Relaxed crystal structures

Mg2Ge (Fm-3m), relaxed in r2SCAN:
{"group": "Fm-3m", "cell": {"a": 6.366}, "sites": [["Mg", "8c", 0.25, 0.25, 0.25], ["Ge", "4a", 0, 0, 0]]}

CdP4 (P21/c), relaxed in r2SCAN:
{"group": "P2_1/c", "cell": {"a": 5.289, "b": 5.176, "c": 7.66, "beta": 99.41}, "sites": [["Cd", "2a", 0, 0, 0], ["P", "4e", 0.2623, 0.2104, 0.7519], ["P", "4e", 0.3995, 0.602, 0.1003]]}

CdP2 (Pna21), relaxed in r2SCAN:
{"group": "Pna2_1", "cell": {"a": 9.931, "b": 5.434, "c": 5.202}, "sites": [["Cd", "4a", 0.1522, 0.1009, 0], ["P", "4a", 0.0065, 0.726, 0.1489], ["P", "4a", 0.12, 0.4409, 0.3456]]}
